Relaxed structures: P-43m Cu3TaTe4(100) on Fm-3m PbSe(100)

2 cells of Cu3TaTe4(100) on 4 of PbSe(100), with [010] along [001]; the film is strained by +4.0% and +4.0% in the plane and −2.7% along its normal. The learned potential PET-MAD placed the film on the substrate, for up to three pairs of terminations. DFT then relaxed up to 6 Å on each side of the interface, with the rest of the substrate held and the rest of the film rigid, and the same atoms of each slab alone.

The interface (24 Cu, 32 Pb, 32 Se, 8 Ta and 32 Te atoms), relaxed in r2SCAN+rVV10:
128
Lattice="4.3452 4.3452 0 -8.6904 8.6904 0 0 0 60.48" pbc="T T F"
Se -0.003 4.338 7.24
Se -4.348 8.683 7.24
Se -0.003 8.683 7.24
Se -4.348 13.028 7.24
Pb 2.167 2.171 7.26
Pb -2.178 6.516 7.26
Pb 2.167 6.516 7.26
Pb -2.178 10.861 7.26
Se 2.168 2.169 10.145
Pb -0.004 4.345 10.137
Pb 4.342 4.345 10.137
Se -2.177 6.514 10.145
Se 2.168 6.514 10.145
Pb -4.349 8.69 10.137
Pb -0.003 8.69 10.137
Se -2.177 10.859 10.145
Se 0 0 13.346
Pb -2.173 2.173 13.346
Pb 2.173 2.173 13.346
Se -4.345 4.345 13.346
Se 0 4.345 13.346
Pb -6.518 6.518 13.346
Pb -2.173 6.518 13.346
Se -4.345 8.69 13.346
Pb 0 0 16.419
Se -2.173 2.173 16.419
Se 2.173 2.173 16.419
Pb -4.345 4.345 16.419
Pb 0 4.345 16.419
Se -6.518 6.518 16.419
Se -2.173 6.518 16.419
Pb -4.345 8.69 16.419
Se 0 0 19.491
Pb -2.173 2.173 19.491
Pb 2.173 2.173 19.491
Se -4.345 4.345 19.491
Se 0 4.345 19.491
Pb -6.518 6.518 19.491
Pb -2.173 6.518 19.491
Se -4.345 8.69 19.491
Pb 0 0 22.564
Se -2.173 2.173 22.564
Se 2.173 2.173 22.564
Pb -4.345 4.345 22.564
Pb 0 4.345 22.564
Se -6.518 6.518 22.564
Se -2.173 6.518 22.564
Pb -4.345 8.69 22.564
Se 0.005 4.339 25.645
Pb -2.194 6.473 25.588
Pb 2.199 6.485 25.744
Se -8.679 8.691 25.676
Se -4.326 8.665 25.688
Se -0.014 8.662 25.656
Pb -6.48 10.838 25.713
Pb -2.188 10.853 25.764
Pb 0.063 4.279 28.58
Pb -0.007 8.633 28.595
Se -2.166 2.192 28.707
Se -2.202 6.474 28.747
Pb -8.63 8.683 28.685
Pb -4.434 8.693 28.709
Se -6.5 10.863 28.682
Se -2.179 10.853 28.714
Cu -2.145 5.406 30.829
Te -0.018 0.463 32.017
Te -4.366 4.871 32.039
Te 0.072 4.853 32.025
Te -4.271 9.171 32.027
Ta -6.494 9.155 33.445
Cu 0.011 2.625 33.481
Ta -2.143 4.816 33.503
Cu -4.31 7.04 33.521
Cu 0.038 7.016 33.507
Cu -4.321 11.342 33.492
Te 2.188 2.659 34.946
Te -2.143 2.615 34.973
Te -6.494 6.974 34.965
Te -2.133 7.019 34.98
Cu -2.147 4.819 36.365
Cu -6.493 9.164 36.365
Te -0.01 0.473 37.766
Te -4.355 4.818 37.766
Te 0.066 4.812 37.765
Te -4.279 9.158 37.765
Cu 0.025 2.643 39.24
Ta -2.143 4.813 39.236
Cu -4.32 6.989 39.24
Cu 0.03 6.988 39.239
Ta -6.488 9.158 39.236
Cu -4.315 11.333 39.239
Te -2.143 2.61 40.714
Te 2.197 2.675 40.708
Te -6.489 6.955 40.714
Te -2.148 7.021 40.708
Cu -2.147 4.819 42.112
Cu -6.493 9.164 42.112
Te -0.01 0.473 43.513
Te -4.355 4.818 43.513
Te 0.066 4.812 43.511
Te -4.279 9.158 43.511
Cu 0.025 2.643 44.987
Ta -2.143 4.813 44.983
Cu -4.32 6.989 44.987
Cu 0.03 6.988 44.986
Ta -6.488 9.158 44.983
Cu -4.315 11.333 44.986
Te -2.143 2.61 46.461
Te 2.197 2.675 46.455
Te -6.489 6.955 46.461
Te -2.148 7.021 46.455
Cu -2.147 4.819 47.859
Cu -6.493 9.164 47.859
Te -4.281 9.171 49.247
Te -0.009 0.461 49.251
Te -4.338 4.825 49.269
Te 0.047 4.806 49.266
Cu -0.019 2.622 50.736
Cu -4.269 7.013 50.736
Cu 0.031 6.986 50.736
Ta -6.488 9.161 50.697
Cu -4.312 11.333 50.742
Ta -2.144 4.813 50.784
Te -2.158 2.617 52.22
Te 2.186 2.724 52.209
Te -6.473 6.912 52.216
Te -2.132 7.009 52.219
Cu -6.498 9.165 53.282

The strained slab of P-43m Cu3TaTe4(100) alone (24 Cu, 8 Ta and 32 Te atoms), relaxed in r2SCAN+rVV10:
64
Lattice="4.3452 4.3452 0 -8.6904 8.6904 0 0 0 35.84" pbc="T T F"
Cu -2.148 4.776 6.748
Te 0.019 0.422 7.793
Te -4.398 4.807 7.831
Te 0.102 4.758 7.83
Te -4.313 9.143 7.793
Cu 0.008 2.545 9.304
Ta -2.147 4.783 9.334
Cu -4.301 7.02 9.305
Cu 0.026 6.956 9.296
Ta -6.492 9.128 9.252
Cu -4.318 11.301 9.292
Te -2.155 2.574 10.784
Te 2.192 2.631 10.767
Te -6.485 6.935 10.768
Te -2.138 6.992 10.784
Cu -2.146 4.784 12.173
Cu -6.491 9.13 12.173
Te -0.009 0.439 13.573
Te -4.354 4.784 13.573
Te 0.068 4.778 13.572
Te -4.277 9.123 13.572
Cu 0.026 2.609 15.047
Ta -2.142 4.779 15.043
Cu -4.319 6.954 15.047
Cu 0.032 6.953 15.046
Ta -6.487 9.124 15.043
Cu -4.314 11.298 15.046
Te -2.142 2.575 16.521
Te 2.198 2.641 16.516
Te -6.487 6.92 16.521
Te -2.147 6.986 16.516
Cu -2.146 4.784 17.919
Cu -6.491 9.13 17.919
Te -0.009 0.439 19.32
Te -4.354 4.784 19.32
Te 0.068 4.778 19.319
Te -4.277 9.123 19.319
Cu 0.026 2.609 20.794
Ta -2.142 4.779 20.79
Cu -4.319 6.954 20.794
Cu 0.032 6.953 20.793
Ta -6.487 9.124 20.79
Cu -4.314 11.298 20.793
Te -2.142 2.575 22.268
Te 2.198 2.641 22.263
Te -6.487 6.92 22.268
Te -2.147 6.986 22.263
Cu -2.146 4.784 23.666
Cu -6.491 9.13 23.666
Te -0.008 0.426 25.058
Te -4.337 4.79 25.076
Te 0.048 4.771 25.073
Te -4.28 9.136 25.054
Cu -0.017 2.587 26.544
Cu -4.267 6.979 26.543
Cu 0.032 6.952 26.544
Ta -6.487 9.127 26.504
Cu -4.31 11.299 26.549
Ta -2.143 4.779 26.591
Te -2.157 2.583 28.027
Te 2.187 2.69 28.016
Te -6.472 6.878 28.023
Te -2.131 6.975 28.027
Cu -6.496 9.13 29.09
